Relaxed structures: Fm-3m Al(111) on Fd-3m MgAl2O4(111)

8 cells of Al(111) on 2 of MgAl2O4(111), with [10-1] along [1-10]; the film is strained by +1.3% and +1.3% in the plane and −0.9% along its normal. The learned potential PET-MAD placed the film on the substrate, for up to three pairs of terminations. DFT then relaxed up to 6 Å on each side of the interface, with the rest of the substrate held and the rest of the film rigid, and the same atoms of each slab alone.

The interface (Al80Mg16O64), relaxed in r2SCAN+rVV10:
160
Lattice="-2.8502 4.9368 0 -8.5507 -4.9368 0 0 0 44.8" pbc="T T F"
Al -5.713 3.282 6.524
Mg -5.799 -3.348 6.903
Mg -2.748 1.707 6.978
O -4.177 -2.411 7.325
O -2.879 -0.136 7.306
O -4.407 2.514 7.313
O -9.865 -2.407 7.649
O -7.181 -2.414 7.604
O -8.531 -0.075 7.607
O -5.688 0.008 7.641
O -2.866 4.926 7.633
Al -8.509 -3.26 8.504
Al -9.927 -0.804 8.504
Al -7.168 -0.848 8.474
Al -4.369 -0.79 8.611
Al -1.313 -0.759 8.638
Al -5.72 1.55 8.613
O -2.849 -1.643 9.399
O -8.523 -1.63 9.583
O -7.317 -4.224 9.732
O -5.647 -1.461 9.744
O -1.308 0.702 9.739
O -6.938 0.78 9.746
O -4.382 0.762 9.683
O -2.896 3.453 9.739
Mg -5.743 -3.316 10.313
Mg -2.808 1.669 10.362
Al -8.542 -4.932 10.914
Al -5.72 -0.011 10.935
Mg -2.849 -1.645 11.427
Mg -8.552 -1.647 11.476
O -8.551 -3.468 12.156
O -10.129 -0.734 12.156
O -6.972 -0.734 12.156
O -4.429 -0.734 12.156
O -1.272 -0.734 12.156
O -5.7 1.469 12.156
O -5.7 -3.291 12.282
O -2.85 1.646 12.282
Al -7.126 -4.114 13.258
Al -5.7 -1.646 13.258
Al -7.126 0.823 13.258
Al -4.275 0.823 13.258
Al -1.425 0.823 13.258
Al -2.85 3.291 13.258
O -5.7 0 14.233
O 0 0 14.233
O -6.972 -2.557 14.359
O -4.429 -2.557 14.359
O -8.551 0.177 14.359
O -2.85 0.177 14.359
O -4.122 2.38 14.359
O -1.578 2.38 14.359
Mg -8.551 -1.646 15.003
Mg -2.85 -1.646 15.003
Al -5.7 -3.291 15.585
Al -2.85 1.646 15.585
Mg -5.7 0 16.167
Mg 0 0 16.167
O -6.972 -4.026 16.811
O -5.701 -1.823 16.811
O -7.279 0.911 16.811
O -4.122 0.911 16.811
O -1.578 0.911 16.811
O -2.85 3.114 16.811
O -8.551 -1.646 16.936
O -2.85 -1.646 16.936
Al -7.126 -2.468 17.912
Al -4.275 -2.468 17.912
Al -8.551 0 17.912
Al -2.85 0 17.912
Al -4.275 2.468 17.912
Al -1.425 2.468 17.912
O -5.7 -3.291 18.888
O -2.85 1.646 18.888
O -8.551 -3.114 19.013
O -9.823 -0.911 19.013
O -7.279 -0.911 19.013
O -4.122 -0.911 19.013
O -1.578 -0.911 19.013
O -5.7 1.822 19.013
Mg -5.693 0.005 19.648
Mg -0.008 -0.004 19.629
Al -8.55 -1.644 20.216
Al -2.858 -1.649 20.212
Mg -5.711 -3.294 20.814
Mg -2.852 1.647 20.804
O -4.138 -2.386 21.448
O -2.856 -0.17 21.438
O -4.428 2.553 21.438
O -9.817 -2.373 21.484
O -7.292 -2.377 21.506
O -8.557 -0.186 21.505
O -5.705 0.001 21.604
O -0.001 0.002 21.588
Al -8.566 -3.299 22.54
Al -1.484 -0.853 22.545
Al -9.993 -0.827 22.539
Al -7.111 -0.81 22.556
Al -4.245 -0.842 22.566
Al -5.705 1.687 22.566
O -2.855 -1.644 23.504
O -1.296 0.746 23.636
O -2.856 3.447 23.638
O -7.286 -4.202 23.687
O -8.572 -1.652 23.653
O -5.713 -1.473 23.677
O -6.988 0.733 23.676
O -4.432 0.737 23.661
Mg -5.695 -3.281 24.418
Mg -2.883 1.628 24.381
Al -0.045 -0.023 24.75
Al -5.692 0.013 24.811
Al -8.642 -1.676 25.506
Al -5.291 1.937 26.945
Al -6.38 -2.025 26.977
Al -3.884 -0.506 26.957
Al -7.834 0.485 26.981
Al -2.192 2.117 27.039
Al -1.018 -0.496 27.066
Al -8.079 -1.304 29.111
Al -6.636 -3.762 29.164
Al -3.789 1.181 29.208
Al -0.912 1.191 29.218
Al -2.345 3.674 29.221
Al -5.215 -1.281 29.278
Al -2.388 -1.304 29.27
Al -6.633 1.18 29.277
Al -8.042 -4.564 31.541
Al -9.467 -2.096 31.541
Al -6.617 -2.096 31.541
Al -3.766 -2.096 31.541
Al -8.042 0.372 31.541
Al -5.192 0.372 31.541
Al -2.341 0.372 31.541
Al -3.766 2.841 31.541
Al -8.042 -2.919 33.818
Al -5.192 -2.919 33.818
Al -9.467 -0.45 33.818
Al -6.617 -0.45 33.818
Al -3.766 -0.45 33.818
Al -0.916 -0.451 33.818
Al -5.192 2.018 33.818
Al -2.341 2.018 33.818
Al -6.617 -3.744 36.091
Al -8.042 -1.276 36.091
Al -5.192 -1.276 36.091
Al -2.342 -1.276 36.091
Al -6.617 1.193 36.091
Al -3.767 1.192 36.091
Al -0.917 1.192 36.091
Al -2.342 3.661 36.091
Al -8.045 -4.564 38.391
Al -9.47 -2.096 38.391
Al -6.62 -2.096 38.391
Al -3.769 -2.096 38.391
Al -8.045 0.373 38.391
Al -5.195 0.373 38.391
Al -2.344 0.373 38.391
Al -3.769 2.841 38.391

The strained slab of Fm-3m Al(111) alone (Al48), relaxed in r2SCAN+rVV10:
48
Lattice="-2.8502 4.9368 0 -8.5507 -4.9368 0 0 0 25.6" pbc="T T F"
Al -8.114 -2.932 7.088
Al -5.264 -2.932 7.088
Al -9.54 -0.464 7.088
Al -6.689 -0.464 7.088
Al -3.839 -0.464 7.088
Al -0.989 -0.464 7.088
Al -5.264 2.005 7.088
Al -2.414 2.005 7.088
Al -6.688 -3.757 9.389
Al -8.113 -1.289 9.389
Al -5.263 -1.289 9.389
Al -2.412 -1.289 9.389
Al -6.688 1.179 9.389
Al -3.837 1.179 9.389
Al -0.987 1.179 9.389
Al -2.412 3.648 9.389
Al -8.115 -4.58 11.661
Al -9.54 -2.111 11.661
Al -6.69 -2.111 11.661
Al -3.84 -2.111 11.661
Al -8.115 0.357 11.661
Al -5.265 0.357 11.661
Al -2.415 0.357 11.661
Al -3.84 2.825 11.661
Al -8.115 -2.934 13.938
Al -5.265 -2.934 13.938
Al -9.54 -0.466 13.938
Al -6.69 -0.466 13.938
Al -3.84 -0.466 13.938
Al -0.99 -0.466 13.938
Al -5.265 2.002 13.938
Al -2.415 2.002 13.938
Al -6.691 -3.76 16.211
Al -8.116 -1.291 16.211
Al -5.266 -1.291 16.211
Al -2.416 -1.291 16.211
Al -6.691 1.177 16.211
Al -3.841 1.177 16.211
Al -0.991 1.177 16.211
Al -2.416 3.646 16.211
Al -8.118 -4.579 18.512
Al -9.543 -2.111 18.512
Al -6.693 -2.111 18.512
Al -3.843 -2.111 18.512
Al -8.118 0.357 18.512
Al -5.268 0.357 18.512
Al -2.418 0.357 18.512
Al -3.843 2.826 18.512
